Relaxed structures: Fm-3m PbS(100) on P41212 TeO2(101)

5 cells of PbS(100) on 2 of TeO2(101), with [031] along [10-1]; the film is strained by +1.6% and −4.5% in the plane and +0.6% along its normal. The learned potential PET-MAD placed the film on the substrate, for up to three pairs of terminations. DFT then relaxed up to 6 Å on each side of the interface, with the rest of the substrate held and the rest of the film rigid, and the same atoms of each slab alone.

The strained slab of Fm-3m PbS(100) alone (40 Pb and 40 S atoms), relaxed in r2SCAN+rVV10:
80
Lattice="0 8.9761 0 -9.5518 0 0 0 0 34.56" pbc="T T F"
Pb -5.209 0.357 6.831
Pb -1.386 2.151 6.835
Pb -7.121 3.949 6.833
Pb -3.3 5.742 6.828
Pb -9.031 7.538 6.831
S -8.196 1.278 6.906
S -4.379 3.076 6.908
S -0.556 4.869 6.906
S -6.289 6.668 6.902
S -2.467 8.46 6.905
S -5.284 0.371 9.633
S -1.466 2.165 9.633
S -7.197 3.963 9.634
S -3.377 5.758 9.634
S -9.107 7.549 9.633
Pb -8.147 1.267 9.693
Pb -4.327 3.063 9.692
Pb -0.508 4.857 9.69
Pb -6.238 6.656 9.69
Pb -2.416 8.449 9.692
Pb -5.28 0.371 12.797
S -8.146 1.268 12.797
Pb -1.46 2.166 12.797
S -4.325 3.064 12.797
Pb -7.191 3.961 12.797
S -0.504 4.859 12.797
Pb -3.37 5.756 12.797
S -6.236 6.654 12.797
Pb -9.101 7.552 12.797
S -2.415 8.449 12.797
S -5.28 0.371 15.788
Pb -8.146 1.268 15.788
S -1.46 2.166 15.788
Pb -4.325 3.064 15.788
S -7.191 3.961 15.788
Pb -0.504 4.859 15.788
S -3.37 5.756 15.788
Pb -6.236 6.654 15.788
S -9.101 7.552 15.788
Pb -2.415 8.449 15.788
Pb -5.28 0.371 18.779
S -8.146 1.268 18.779
Pb -1.46 2.166 18.779
S -4.325 3.064 18.779
Pb -7.191 3.961 18.779
S -0.504 4.859 18.779
Pb -3.37 5.756 18.779
S -6.236 6.654 18.779
Pb -9.101 7.552 18.779
S -2.415 8.449 18.779
S -5.28 0.371 21.77
Pb -8.146 1.268 21.77
S -1.46 2.166 21.77
Pb -4.325 3.064 21.77
S -7.191 3.961 21.77
Pb -0.504 4.859 21.77
S -3.37 5.756 21.77
Pb -6.236 6.654 21.77
S -9.101 7.552 21.77
Pb -2.415 8.449 21.77
Pb -5.276 0.369 24.874
S -8.138 1.267 24.933
Pb -1.455 2.164 24.874
S -4.318 3.062 24.933
Pb -7.186 3.959 24.874
S -0.497 4.857 24.933
Pb -3.366 5.754 24.874
S -6.228 6.653 24.933
Pb -9.097 7.55 24.874
S -2.407 8.448 24.933
S -5.269 0.368 27.66
Pb -8.146 1.263 27.732
S -1.448 2.163 27.66
Pb -4.325 3.058 27.732
S -7.179 3.958 27.66
Pb -0.504 4.853 27.732
S -3.359 5.754 27.66
Pb -6.236 6.648 27.732
S -9.09 7.549 27.66
Pb -2.415 8.444 27.732
